Relaxed surfaces of SnCs3F5 (Ibam)

Miller indices refer to the conventional cell with roughly a = 25.2 Å, b = 12.4 Å, c = 6.1 Å. A slab's termination, or an adsorbate's site, needn't be the most stable one. Unless it was free, the lattice is the bulk crystal's, which may come from another functional.

A (001) slab (48 Cs, 80 F and 16 Sn atoms), relaxed in r2SCAN:
144
Lattice="12.4642 0 0 0 24.9837 0 0 0 28.374" pbc="T T F"
F 3.131 3.792 8.318
F 9.363 8.7 8.318
F 3.101 16.284 8.318
F 9.333 21.192 8.318
Sn 4.853 3.684 9.376
Sn 11.086 8.808 9.376
Sn 1.379 16.176 9.376
Sn 7.611 21.3 9.376
Cs 8.266 1.372 9.463
Cs 2.034 11.12 9.463
Cs 10.43 13.863 9.463
Cs 4.198 23.612 9.463
Cs 1.708 6.038 9.597
Cs 7.94 6.454 9.597
Cs 4.524 18.53 9.597
Cs 10.756 18.946 9.597
F 4.419 1.529 9.71
F 4.754 5.845 9.657
F 10.986 6.647 9.657
F 10.651 10.963 9.71
F 1.813 14.021 9.71
F 1.478 18.337 9.657
F 7.711 19.138 9.657
F 8.045 23.455 9.71
Cs 1.313 1.694 9.789
Cs 7.545 10.798 9.789
Cs 4.92 14.185 9.789
Cs 11.152 23.29 9.789
F 10.949 1.111 9.861
F 4.717 11.381 9.861
F 7.748 13.602 9.861
F 1.515 23.873 9.861
F 3.639 3.816 11.024
F 8.718 3.928 11.047
F 2.486 8.564 11.047
F 9.871 8.676 11.024
F 2.593 16.308 11.024
F 9.978 16.42 11.047
F 3.746 21.056 11.047
F 8.825 21.168 11.024
F 7.926 1.613 12.502
Sn 7.349 3.756 12.55
Sn 1.117 8.736 12.55
F 1.694 10.878 12.502
F 10.77 14.105 12.502
Sn 11.347 16.248 12.55
Sn 5.115 21.227 12.55
F 4.538 23.37 12.502
F 7.519 5.934 12.573
Cs 10.574 6.205 12.62
Cs 4.342 6.287 12.62
F 1.287 6.558 12.573
F 11.177 18.426 12.573
Cs 8.123 18.697 12.62
Cs 1.89 18.779 12.62
F 4.945 19.05 12.573
F 1.434 1.184 12.694
Cs 4.205 1.438 12.696
Cs 11.044 1.705 12.723
Cs 4.812 10.787 12.723
Cs 10.437 11.053 12.696
F 7.666 11.308 12.694
F 4.798 13.676 12.694
Cs 2.027 13.93 12.696
Cs 7.652 14.197 12.723
Cs 1.42 23.278 12.723
Cs 8.259 23.545 12.696
F 11.03 23.8 12.694
F 8.874 3.891 13.89
F 2.642 8.601 13.89
F 9.822 16.383 13.89
F 3.59 21.093 13.89
F 3.59 3.891 14.484
F 9.822 8.601 14.484
F 2.642 16.383 14.484
F 8.874 21.093 14.484
F 11.03 1.184 15.68
Cs 8.259 1.438 15.678
Cs 1.42 1.705 15.651
Cs 7.652 10.787 15.651
Cs 2.027 11.053 15.678
F 4.798 11.308 15.68
F 7.666 13.676 15.68
Cs 10.437 13.93 15.678
Cs 4.812 14.197 15.651
Cs 11.044 23.278 15.651
Cs 4.205 23.545 15.678
F 1.434 23.8 15.68
Sn 5.115 3.756 15.824
F 4.945 5.934 15.801
Cs 1.89 6.205 15.754
Cs 8.123 6.287 15.754
F 11.177 6.558 15.801
Sn 11.347 8.736 15.824
Sn 1.117 16.248 15.824
F 1.287 18.426 15.801
Cs 4.342 18.697 15.754
Cs 10.574 18.779 15.754
F 7.519 19.05 15.801
Sn 7.349 21.227 15.824
F 4.538 1.613 15.872
F 10.77 10.878 15.872
F 1.694 14.105 15.872
F 7.926 23.37 15.872
F 8.825 3.816 17.35
F 3.746 3.928 17.327
F 9.978 8.564 17.327
F 2.593 8.676 17.35
F 9.871 16.308 17.35
F 2.486 16.42 17.327
F 8.718 21.056 17.327
F 3.639 21.168 17.35
F 1.515 1.111 18.513
F 7.748 11.381 18.513
F 4.717 13.602 18.513
F 10.949 23.873 18.513
Cs 11.152 1.694 18.585
Cs 4.92 10.798 18.585
Cs 7.545 14.185 18.585
Cs 1.313 23.29 18.585
F 8.045 1.529 18.664
F 7.711 5.845 18.717
F 1.478 6.647 18.717
F 1.813 10.963 18.664
F 10.651 14.021 18.664
F 10.986 18.337 18.717
F 4.754 19.138 18.717
F 4.419 23.455 18.664
Cs 10.756 6.038 18.777
Cs 4.524 6.454 18.777
Cs 7.94 18.53 18.777
Cs 1.708 18.946 18.777
Cs 4.198 1.372 18.911
Cs 10.43 11.12 18.911
Cs 2.034 13.863 18.911
Cs 8.266 23.612 18.911
Sn 7.611 3.684 18.998
Sn 1.379 8.808 18.998
Sn 11.086 16.176 18.998
Sn 4.853 21.3 18.998
F 9.333 3.792 20.056
F 3.101 8.7 20.056
F 9.363 16.284 20.056
F 3.131 21.192 20.056

A (010) slab (24 Cs, 40 F and 8 Sn atoms), relaxed in r2SCAN:
72
Lattice="6.1369 0 0 0 24.9837 0 0 0 26.5701" pbc="T T F"
Sn 3.068 3.748 8.19
Sn 0 21.236 8.19
Cs 0 10.81 8.305
Cs 3.068 14.173 8.305
F 3.068 11.441 8.421
F 0 13.543 8.421
F 3.068 5.877 8.506
F 0 19.107 8.506
F 3.068 1.614 8.864
F 0 23.37 8.864
Cs 0 6.327 8.974
Cs 3.068 18.656 8.974
Cs 0 1.43 9.086
Cs 3.068 23.553 9.086
F 1.631 3.873 9.64
F 4.506 3.873 9.64
F 1.437 21.111 9.64
F 4.7 21.111 9.64
F 1.402 8.555 10.635
F 4.735 8.555 10.635
F 1.666 16.429 10.635
F 4.47 16.429 10.635
Cs 3.068 11.033 11.116
Cs 0 13.951 11.116
F 0 10.879 11.363
F 3.068 14.105 11.363
Cs 3.068 6.098 11.472
Cs 0 18.885 11.472
F 0 1.154 11.831
F 3.068 23.83 11.831
Cs 3.068 1.695 11.906
Cs 0 23.289 11.906
F 0 6.598 12.002
F 3.068 18.385 12.002
Sn 0 8.78 12.093
Sn 3.068 16.204 12.093
Sn 3.068 8.78 14.478
Sn 0 16.204 14.478
F 3.068 6.598 14.569
F 0 18.385 14.569
F 3.068 1.154 14.739
Cs 0 1.695 14.665
Cs 3.068 23.289 14.665
F 0 23.83 14.739
Cs 0 6.098 15.098
Cs 3.068 18.885 15.098
F 3.068 10.879 15.207
F 0 14.105 15.207
Cs 0 11.033 15.454
Cs 3.068 13.951 15.454
F 1.666 8.555 15.935
F 4.47 8.555 15.935
F 1.402 16.429 15.935
F 4.735 16.429 15.935
F 1.437 3.873 16.93
F 4.7 3.873 16.93
F 1.631 21.111 16.93
F 4.506 21.111 16.93
Cs 3.068 1.43 17.485
Cs 0 23.553 17.485
Cs 3.068 6.327 17.596
Cs 0 18.656 17.596
F 0 1.614 17.707
F 3.068 23.37 17.707
F 0 5.877 18.064
F 0 11.441 18.15
F 3.068 13.543 18.15
F 3.068 19.107 18.064
Cs 3.068 10.81 18.265
Cs 0 14.173 18.265
Sn 0 3.748 18.38
Sn 3.068 21.236 18.38

A (110) slab (12 Cs, 20 F and 4 Sn atoms), relaxed in r2SCAN with the first 11 atoms held:
36
Lattice="6.1369 0 0 3.0684 13.9601 0 0 0 26.772" pbc="T T F"
Cs 6.137 2.136 12.003
F 3.068 1.674 12.28
Cs 3.068 7.664 12.594
F 1.394 5.114 13.009
F 4.743 5.114 13.009
F 6.137 7.509 13.289
F 3.068 13.562 13.313
Cs 6.137 13.064 13.516
Sn 6.137 5.64 14.397
Cs 3.068 3.162 14.617
F 6.137 3.457 14.844
F 3.068 10.299 8.332
Cs 6.137 10.61 8.488
Sn 3.068 8.134 8.622
Cs 3.068 1.002 9.547
F 6.137 0.725 9.601
F 3.068 6.376 9.883
F 4.533 8.657 9.962
F 7.741 8.657 9.962
Cs 6.137 6.203 10.489
F 6.137 12.377 10.624
Cs 3.068 12.097 10.755
F 3.068 8.781 15.542
Cs 6.137 9.421 15.759
Cs 6.137 0.575 15.886
F 3.068 0.538 16.191
Sn 3.068 6.735 16.349
F 4.697 12.15 16.526
F 7.577 12.15 16.526
F 4.506 7.56 17.55
F 7.768 7.56 17.55
F 3.068 5.178 17.833
Sn 6.137 12.9 17.767
Cs 3.068 10.195 18.202
Cs 6.137 5.342 18.403
F 6.137 10.862 18.428

A (211) slab (36 Cs, 60 F and 12 Sn atoms), relaxed in r2SCAN:
108
Lattice="13.8931 0 0 -4.2357 13.6513 0 0 0 31.2723" pbc="T T F"
Cs 3.388 10.886 8.313
Cs 9.056 5.326 8.83
F 1.54 5.699 8.9
F 9.806 11.441 8.89
F 3.297 7.934 8.978
Sn 1.292 7.738 9.337
F 10.839 7.702 9.265
Cs -1.613 10.519 9.264
F 8.892 2.362 9.496
F 3.117 13.559 9.501
Cs -0.072 0.309 9.718
Sn 6.885 2.022 9.719
F 2.445 2.328 9.909
F 5.495 10.749 9.921
Cs 4.068 5.017 9.974
F 11.399 5.049 10.357
F 1.577 9.788 10.437
F 6.968 4.111 10.547
Cs 8.155 9.787 10.474
F -1.584 13.161 10.668
Sn 11.577 7.112 11.064
Cs 5.588 13.277 11.127
F 1.807 7.053 11.193
Cs 0.376 4.252 11.253
Sn 3.267 1.424 11.527
F 9.638 6.73 11.571
F 7.276 1.585 11.683
F -2.828 9.175 11.745
F 8.204 12.417 11.797
Cs 4.305 9.058 11.976
Cs 1.819 12.405 11.99
F 1.365 1.338 12.279
Cs 9.52 3.71 12.338
F 3.16 3.465 12.396
Cs -3.187 11.966 12.933
F 4.256 11.708 13.188
Cs 0.473 8.695 13.263
F 6.886 9.033 13.268
F 12.366 3.552 13.754
Cs 5.91 3.234 13.85
F 0.267 5.702 13.934
Cs 9.364 8.245 14.19
F 8.084 5.477 14.364
Sn -1.679 5.577 14.521
F 0.185 11.503 14.475
Cs 6.858 11.601 14.502
F 5.86 0.301 14.61
F 2.908 8.434 14.6
Cs 1.222 2.817 14.899
F 13.695 0.074 15.053
Sn -0.315 13.572 15.101
F 8.637 2.886 15.232
Cs 5.492 7.397 15.471
F -1.198 7.467 15.603
F 9.67 10.953 15.669
Cs 2.98 11.024 15.801
F 4.07 1.884 16.041
F -0.988 4.696 16.22
Sn 8.786 4.849 16.172
Cs 11.485 1.952 16.373
F 6.847 4.468 16.662
F 5.564 9.987 16.672
Cs 1.613 6.82 16.771
F 8.286 6.918 16.797
Sn -3.743 12.844 16.751
F 0.388 12.944 16.909
Cs -0.892 10.175 17.082
F 8.204 12.719 17.338
Cs 6.798 1.536 17.422
F 0.341 1.218 17.519
F 1.586 9.387 18.004
Cs 7.999 9.725 18.009
F 4.215 6.713 18.084
Cs 11.659 6.455 18.34
Cs 3.187 1.059 18.934
F 9.547 1.305 18.876
F 11.342 3.431 18.993
Cs 6.653 6.015 19.282
Cs 4.167 9.363 19.296
F 0.268 6.004 19.475
F -2.594 9.245 19.527
F 5.431 3.184 19.589
Sn 9.44 3.346 19.745
F -1.167 11.69 19.701
Cs 12.331 0.517 20.019
Cs 2.883 5.144 20.145
F 6.664 11.367 20.08
Sn -3.106 11.309 20.208
F 10.056 5.26 20.604
F 5.739 0.659 20.725
Cs 0.316 8.634 20.798
F 6.895 8.632 20.835
F -2.928 13.372 20.915
Cs 4.403 13.404 21.298
F 10.262 2.441 21.363
F 2.976 7.672 21.351
Sn 5.823 2.748 21.553
Cs -1.114 4.46 21.555
F 3.815 2.407 21.776
F 5.355 4.862 21.772
Sn 7.18 10.683 21.935
Cs 10.084 7.902 22.008
F -2.368 10.719 22.007
F 5.174 10.486 22.294
F -1.335 6.98 22.383
F 6.931 12.722 22.373
Cs -0.584 13.095 22.442
Cs 5.083 7.535 22.96

A (100) slab (12 Cs, 20 F and 4 Sn atoms), relaxed in r2SCAN:
36
Lattice="6.1369 0 0 0 12.4642 0 0 0 26.5566" pbc="T T F"
F 0 1.329 8.376
F 3.068 11.136 8.376
Cs 0 4.063 8.466
Cs 3.068 8.401 8.466
F 3.068 4.465 8.663
F 0 7.999 8.663
Cs 3.068 1.432 8.784
Cs 0 11.033 8.784
Sn 3.068 5.096 10.762
Sn 0 7.368 10.762
F 1.669 3.616 10.932
F 4.468 3.616 10.932
F 1.4 8.848 10.932
F 4.737 8.848 10.932
F 3.068 4.938 12.939
F 0 7.526 12.939
Cs 3.068 1.847 13.172
Cs 0 10.617 13.172
Cs 0 4.385 13.385
Cs 3.068 8.079 13.385
F 0 1.294 13.618
F 3.068 11.17 13.618
F 1.4 2.616 15.625
F 4.737 2.616 15.625
F 1.669 9.849 15.625
F 4.468 9.849 15.625
Sn 0 1.136 15.794
Sn 3.068 11.328 15.794
Cs 0 4.801 17.773
Cs 3.068 7.664 17.773
F 0 1.767 17.893
F 3.068 10.697 17.893
Cs 3.068 2.169 18.09
Cs 0 10.295 18.09
F 3.068 4.903 18.181
F 0 7.561 18.181

A (110) slab (12 Cs, 20 F and 4 Sn atoms), relaxed in r2SCAN with the first 13 atoms held:
36
Lattice="6.1369 0 0 3.0684 13.9601 0 0 0 28.2074" pbc="T T F"
F 3.068 3.89 12.19
Cs 6.137 3.428 12.466
Cs 6.137 7.7 13.439
F 3.068 7.238 13.715
Cs 3.068 13.228 14.03
F 4.743 10.678 14.444
F 7.531 10.678 14.444
F 6.137 5.167 14.749
F 6.137 13.074 14.724
Cs 3.068 4.668 14.951
Sn 6.137 11.204 15.833
Cs 3.068 8.726 16.052
F 6.137 9.021 16.28
Cs 6.137 4.846 8.457
F 3.068 4.863 8.549
F 6.137 2.124 9.722
Cs 3.068 2.366 9.846
Sn 3.068 13.867 10.071
Cs 3.068 6.421 10.945
F 6.137 6.023 10.996
F 3.068 12.071 11.268
F 1.421 0.425 11.444
F 4.715 0.425 11.444
Cs 6.137 11.915 11.926
F 3.068 13.755 16.939
Cs 6.137 6.157 17.349
Cs 3.068 1.007 17.442
F 3.068 6.106 17.595
F 1.621 3.753 18.056
F 4.516 3.753 18.056
Sn 3.068 12.326 18.399
Sn 3.068 4.581 19.245
F 4.448 13.448 19.323
F 7.826 13.448 19.323
F 3.068 2.588 20.023
Cs 6.137 2.031 20.088

A (100) slab (12 Cs, 20 F and 4 Sn atoms), relaxed in r2SCAN:
36
Lattice="6.1369 0 0 0 12.4642 0 0 0 29.1335" pbc="T T F"
Cs 3.068 1.846 8.401
Cs 0 10.618 8.401
F 0 1.164 8.618
F 3.068 11.3 8.618
F 1.423 2.568 10.673
F 4.714 2.568 10.673
F 1.646 9.896 10.673
F 4.491 9.896 10.673
Sn 0 1.134 10.831
Sn 3.068 11.331 10.831
Cs 0 4.858 12.834
Cs 3.068 7.606 12.834
F 0 1.712 12.964
F 3.068 10.752 12.964
Cs 3.068 2.06 13.155
Cs 0 10.404 13.155
F 3.068 4.799 13.414
F 0 7.665 13.414
F 0 4.799 15.719
F 3.068 7.665 15.719
Cs 0 2.06 15.979
Cs 3.068 10.404 15.979
F 3.068 1.712 16.169
F 0 10.752 16.169
Cs 3.068 4.858 16.3
Cs 0 7.606 16.3
Sn 3.068 1.134 18.302
Sn 0 11.331 18.302
F 1.646 2.568 18.461
F 4.491 2.568 18.461
F 1.423 9.896 18.461
F 4.714 9.896 18.461
F 3.068 1.164 20.515
F 0 11.3 20.515
Cs 0 1.846 20.732
Cs 3.068 10.618 20.732

A (010) slab (24 Cs, 40 F and 8 Sn atoms), relaxed in r2SCAN with the first 36 atoms held:
72
Lattice="6.1369 0 0 0 24.9837 0 0 0 32.8022" pbc="T T F"
Sn 3.068 8.731 14.422
Sn 0 16.253 14.422
F 3.068 6.563 14.58
F 0 18.421 14.58
F 3.068 1.158 14.715
Cs 0 1.694 14.674
Cs 3.068 23.289 14.674
F 0 23.826 14.715
F 3.068 10.884 14.997
F 0 14.1 14.997
Cs 0 6.115 15.132
Cs 3.068 18.869 15.132
Cs 0 11.046 15.332
Cs 3.068 13.937 15.332
F 1.674 8.582 15.899
F 4.463 8.582 15.899
F 1.394 16.402 15.899
F 4.743 16.402 15.899
F 1.394 3.91 16.903
F 4.743 3.91 16.903
F 1.674 21.074 16.903
F 4.463 21.074 16.903
Cs 3.068 1.445 17.47
Cs 0 23.538 17.47
Cs 3.068 6.377 17.67
Cs 0 18.607 17.67
F 0 1.608 17.805
F 3.068 23.376 17.805
Cs 3.068 10.797 18.129
F 0 11.334 18.088
F 3.068 13.649 18.088
Cs 0 14.186 18.129
F 0 5.929 18.223
F 3.068 19.055 18.223
Sn 0 3.761 18.38
Sn 3.068 21.223 18.38
Sn 0 21.262 8.097
F 0 19.129 8.269
Cs 3.068 18.618 8.494
Cs 0 1.405 8.908
F 0 23.388 8.862
F 3.068 1.341 9.038
Cs 3.068 23.507 9.073
F 1.431 21.044 9.54
F 4.706 21.044 9.54
F 1.688 16.686 10.314
F 4.449 16.686 10.314
Cs 0 18.896 11.311
Sn 3.068 16.094 11.639
F 0 1.349 11.725
Cs 3.068 1.656 11.868
Cs 0 23.401 11.859
F 3.068 23.775 11.876
F 3.068 18.021 12.313
F 3.068 5.529 20.49
Cs 0 10.909 20.943
F 3.068 11.283 20.926
Cs 3.068 14.148 20.934
F 0 13.841 21.077
Sn 3.068 3.602 21.163
Cs 0 6.404 21.491
F 1.688 4.194 22.488
F 4.449 4.194 22.488
F 1.431 8.552 23.262
F 4.706 8.552 23.262
Cs 3.068 11.015 23.729
F 3.068 13.833 23.765
F 0 10.896 23.94
Cs 0 13.897 23.895
Cs 3.068 6.127 24.308
F 0 6.637 24.533
Sn 0 8.77 24.706

A (110) slab (12 Cs, 20 F and 4 Sn atoms), relaxed in r2SCAN with the first 16 atoms held:
36
Lattice="6.1369 0 0 3.0684 13.9601 0 0 0 26.5609" pbc="T T F"
F 6.137 3.457 11.031
F 3.068 8.665 11.792
Cs 6.137 0.575 12.094
Cs 6.137 9.313 12.086
F 3.068 0.579 12.466
Sn 3.068 6.655 12.619
F 4.743 12.076 12.687
F 7.531 12.076 12.687
F 1.674 7.448 13.874
F 4.463 7.448 13.874
Sn 6.137 12.869 13.942
F 3.068 4.985 14.095
Cs 6.137 4.989 14.467
Cs 3.068 10.212 14.475
F 6.137 10.859 14.769
F 6.137 2.108 15.53
Cs 6.137 2.274 8.205
F 3.068 1.683 8.571
Cs 3.068 7.506 8.868
F 1.428 5.12 9.251
F 4.709 5.12 9.251
F 6.137 7.558 9.522
F 3.068 13.743 9.471
Cs 6.137 13.158 9.678
Sn 6.137 5.651 10.59
Cs 3.068 3.165 10.873
Cs 3.068 2.399 15.688
Sn 3.068 13.873 15.971
Cs 3.068 6.367 16.883
F 3.068 11.967 17.039
F 6.137 5.781 17.09
F 1.428 0.444 17.31
F 4.709 0.444 17.31
Cs 6.137 12.018 17.692
F 3.068 3.881 17.99
Cs 6.137 3.29 18.356

A (010) slab (36 Cs, 60 F and 12 Sn atoms), relaxed in r2SCAN with the first 36 atoms held:
108
Lattice="6.1369 0 0 0 24.9837 0 0 0 32.8022" pbc="T T F"
Sn 3.068 8.731 14.422
Sn 0 16.253 14.422
F 3.068 6.563 14.58
F 0 18.421 14.58
F 3.068 1.158 14.715
Cs 0 1.694 14.674
Cs 3.068 23.289 14.674
F 0 23.826 14.715
F 3.068 10.884 14.997
F 0 14.1 14.997
Cs 0 6.115 15.132
Cs 3.068 18.869 15.132
Cs 0 11.046 15.332
Cs 3.068 13.937 15.332
F 1.674 8.582 15.899
F 4.463 8.582 15.899
F 1.394 16.402 15.899
F 4.743 16.402 15.899
F 1.394 3.91 16.903
F 4.743 3.91 16.903
F 1.674 21.074 16.903
F 4.463 21.074 16.903
Cs 3.068 1.445 17.47
Cs 0 23.538 17.47
Cs 3.068 6.377 17.67
Cs 0 18.607 17.67
F 0 1.608 17.805
F 3.068 23.376 17.805
Cs 3.068 10.797 18.129
F 0 11.334 18.088
F 3.068 13.649 18.088
Cs 0 14.186 18.129
F 0 5.929 18.223
F 3.068 19.055 18.223
Sn 0 3.761 18.38
Sn 3.068 21.223 18.38
Sn 3.068 3.742 8.175
Sn 0 21.241 8.175
Cs 0 10.809 8.364
Cs 3.068 14.175 8.364
F 3.068 5.869 8.49
F 3.068 11.444 8.487
F 0 13.54 8.487
F 0 19.115 8.49
F 3.068 1.607 8.856
F 0 23.377 8.856
Cs 0 6.326 8.965
Cs 3.068 18.657 8.965
Cs 0 1.43 9.089
Cs 3.068 23.554 9.089
F 1.631 3.868 9.625
F 4.506 3.868 9.625
F 1.438 21.115 9.625
F 4.699 21.115 9.625
F 1.397 8.545 10.64
F 4.74 8.545 10.64
F 1.672 16.438 10.64
F 4.465 16.438 10.64
Cs 3.068 11.032 11.18
Cs 0 13.952 11.18
F 0 10.864 11.432
F 3.068 14.12 11.432
Cs 3.068 6.077 11.462
Cs 0 18.906 11.462
F 0 1.165 11.845
F 3.068 23.819 11.845
Cs 3.068 1.692 11.892
Cs 0 23.292 11.892
F 0 6.565 11.996
F 3.068 18.419 11.996
Sn 0 8.745 12.105
Sn 3.068 16.239 12.105
Sn 3.068 3.747 20.697
Sn 0 21.237 20.697
F 3.068 5.927 20.806
F 0 19.056 20.806
Cs 0 10.8 20.91
Cs 3.068 14.184 20.91
F 3.068 11.327 20.957
F 0 13.657 20.957
Cs 0 6.415 21.341
Cs 3.068 18.569 21.341
F 3.068 1.628 21.371
F 0 23.356 21.371
Cs 0 1.46 21.622
Cs 3.068 23.524 21.622
F 1.672 3.946 22.162
F 4.465 3.946 22.162
F 1.397 21.037 22.162
F 4.74 21.037 22.162
F 1.438 8.623 23.177
F 4.699 8.623 23.177
F 1.631 16.36 23.177
F 4.506 16.36 23.177
Cs 3.068 11.062 23.713
Cs 0 13.922 23.713
Cs 3.068 6.165 23.838
Cs 0 18.818 23.838
F 0 10.885 23.947
F 3.068 14.099 23.947
F 0 1.048 24.315
F 0 6.623 24.313
F 3.068 18.361 24.313
F 3.068 23.936 24.315
Cs 3.068 1.683 24.438
Cs 0 23.301 24.438
Sn 0 8.75 24.627
Sn 3.068 16.234 24.627

A (001) slab (72 Cs, 120 F and 24 Sn atoms), relaxed in r2SCAN with the first 72 atoms held:
216
Lattice="12.4642 0 0 0 24.9837 0 0 0 34.5109" pbc="T T F"
F 3.618 3.91 14.327
F 9.85 8.582 14.327
F 2.614 16.402 14.327
F 8.846 21.074 14.327
F 11.035 1.158 15.721
Cs 8.279 1.445 15.721
F 4.52 1.608 15.721
Cs 1.389 1.694 15.721
Sn 5.095 3.761 15.721
F 4.937 5.929 15.721
Cs 1.847 6.115 15.721
Cs 8.079 6.377 15.721
F 11.17 6.563 15.721
Sn 11.327 8.731 15.721
Cs 7.621 10.797 15.721
F 10.752 10.884 15.721
Cs 2.047 11.046 15.721
F 4.802 11.334 15.721
F 7.662 13.649 15.721
Cs 10.417 13.937 15.721
F 1.712 14.1 15.721
Cs 4.843 14.186 15.721
Sn 1.137 16.253 15.721
F 1.295 18.421 15.721
Cs 4.385 18.607 15.721
Cs 10.617 18.869 15.721
F 7.527 19.055 15.721
Sn 7.369 21.223 15.721
Cs 11.076 23.289 15.721
F 7.944 23.376 15.721
Cs 4.185 23.538 15.721
F 1.43 23.826 15.721
F 3.618 3.91 17.116
F 9.85 8.582 17.116
F 2.614 16.402 17.116
F 8.846 21.074 17.116
F 8.846 3.91 17.395
F 2.614 8.582 17.395
F 9.85 16.402 17.395
F 3.618 21.074 17.395
F 1.43 1.158 18.79
Cs 4.185 1.445 18.79
F 7.944 1.608 18.79
Cs 11.076 1.694 18.79
Sn 7.369 3.761 18.79
F 7.527 5.929 18.79
Cs 10.617 6.115 18.79
Cs 4.385 6.377 18.79
F 1.295 6.563 18.79
Sn 1.137 8.731 18.79
Cs 4.843 10.797 18.79
F 1.712 10.884 18.79
Cs 10.417 11.046 18.79
F 7.662 11.334 18.79
F 4.802 13.649 18.79
Cs 2.047 13.937 18.79
F 10.752 14.1 18.79
Cs 7.621 14.186 18.79
Sn 11.327 16.253 18.79
F 11.17 18.421 18.79
Cs 8.079 18.607 18.79
Cs 1.847 18.869 18.79
F 4.937 19.055 18.79
Sn 5.095 21.223 18.79
Cs 1.389 23.289 18.79
F 4.52 23.376 18.79
Cs 8.279 23.538 18.79
F 11.035 23.826 18.79
F 8.846 3.91 20.184
F 2.614 8.582 20.184
F 9.85 16.402 20.184
F 3.618 21.074 20.184
F 3.104 3.801 8.284
F 9.336 8.691 8.284
F 3.128 16.293 8.284
F 9.36 21.183 8.284
Sn 4.832 3.687 9.334
Sn 11.064 8.805 9.334
Sn 1.4 16.178 9.334
Sn 7.632 21.297 9.334
Cs 8.266 1.375 9.479
Cs 2.034 11.117 9.479
Cs 10.43 13.867 9.479
Cs 4.198 23.609 9.479
F 4.748 5.85 9.617
Cs 1.7 6.052 9.591
Cs 7.932 6.44 9.591
F 10.98 6.642 9.617
F 1.484 18.342 9.617
Cs 4.533 18.543 9.591
Cs 10.765 18.932 9.591
F 7.716 19.133 9.617
F 4.397 1.53 9.668
F 10.629 10.962 9.668
F 1.835 14.022 9.668
F 8.068 23.454 9.668
Cs 1.299 1.711 9.827
Cs 7.531 10.781 9.827
Cs 4.933 14.203 9.827
Cs 11.165 23.273 9.827
F 10.942 1.092 9.905
F 4.71 11.399 9.905
F 7.754 13.584 9.905
F 1.522 23.891 9.905
F 3.617 3.824 10.979
F 9.849 8.668 10.979
F 2.616 16.316 10.979
F 8.848 21.16 10.979
F 8.713 3.92 11.073
F 2.481 8.572 11.073
F 9.983 16.412 11.073
F 3.751 21.063 11.073
F 7.924 1.616 12.543
F 1.692 10.876 12.543
F 10.772 14.108 12.543
F 4.54 23.368 12.543
Sn 7.334 3.753 12.571
F 7.508 5.932 12.58
Cs 10.568 6.177 12.58
Cs 4.336 6.315 12.58
F 1.276 6.559 12.58
Sn 1.102 8.739 12.571
Sn 11.362 16.245 12.571
F 11.188 18.424 12.58
Cs 8.128 18.668 12.58
Cs 1.896 18.807 12.58
F 4.956 19.051 12.58
Sn 5.13 21.231 12.571
Cs 4.188 1.435 12.653
Cs 10.42 11.057 12.653
Cs 2.044 13.927 12.653
Cs 8.276 23.549 12.653
F 1.413 1.201 12.762
Cs 11.034 1.691 12.766
Cs 4.802 10.801 12.766
F 7.645 11.291 12.762
F 4.819 13.693 12.762
Cs 7.662 14.183 12.766
Cs 1.43 23.292 12.766
F 11.052 23.783 12.762
F 8.844 3.896 13.929
F 2.612 8.596 13.929
F 9.852 16.388 13.929
F 3.62 21.088 13.929
F 3.62 3.896 20.582
F 9.852 8.596 20.582
F 2.612 16.388 20.582
F 8.844 21.088 20.582
F 11.052 1.201 21.749
Cs 1.43 1.691 21.745
Cs 7.662 10.801 21.745
F 4.819 11.291 21.749
F 7.645 13.693 21.749
Cs 4.802 14.183 21.745
Cs 11.034 23.292 21.745
F 1.413 23.783 21.749
Cs 8.276 1.435 21.858
Sn 5.13 3.753 21.94
F 4.956 5.932 21.931
Cs 1.896 6.177 21.93
Cs 8.128 6.315 21.93
F 11.188 6.559 21.931
Sn 11.362 8.739 21.94
Cs 2.044 11.057 21.858
Cs 10.42 13.927 21.858
Sn 1.102 16.245 21.94
F 1.276 18.424 21.931
Cs 4.336 18.668 21.93
Cs 10.568 18.807 21.93
F 7.508 19.051 21.931
Sn 7.334 21.231 21.94
Cs 4.188 23.549 21.858
F 4.54 1.616 21.968
F 10.772 10.876 21.968
F 1.692 14.108 21.968
F 7.924 23.368 21.968
F 3.751 3.92 23.438
F 9.983 8.572 23.438
F 2.481 16.412 23.438
F 8.713 21.063 23.438
F 8.848 3.824 23.532
F 2.616 8.668 23.532
F 9.849 16.316 23.532
F 3.617 21.16 23.532
F 1.522 1.092 24.606
F 7.754 11.399 24.606
F 4.71 13.584 24.606
F 10.942 23.891 24.606
Cs 11.165 1.711 24.684
Cs 4.933 10.781 24.684
Cs 7.531 14.203 24.684
Cs 1.299 23.273 24.684
F 8.068 1.53 24.843
F 1.835 10.962 24.843
F 10.629 14.022 24.843
F 4.397 23.454 24.843
F 7.716 5.85 24.894
Cs 10.765 6.052 24.919
Cs 4.533 6.44 24.919
F 1.484 6.642 24.894
F 10.98 18.342 24.894
Cs 7.932 18.543 24.919
Cs 1.7 18.932 24.919
F 4.748 19.133 24.894
Cs 4.198 1.375 25.031
Cs 10.43 11.117 25.031
Cs 2.034 13.867 25.031
Cs 8.266 23.609 25.031
Sn 7.632 3.687 25.177
Sn 1.4 8.805 25.177
Sn 11.064 16.178 25.177
Sn 4.832 21.297 25.177
F 9.36 3.801 26.227
F 3.128 8.691 26.227
F 9.336 16.293 26.227
F 3.104 21.183 26.227
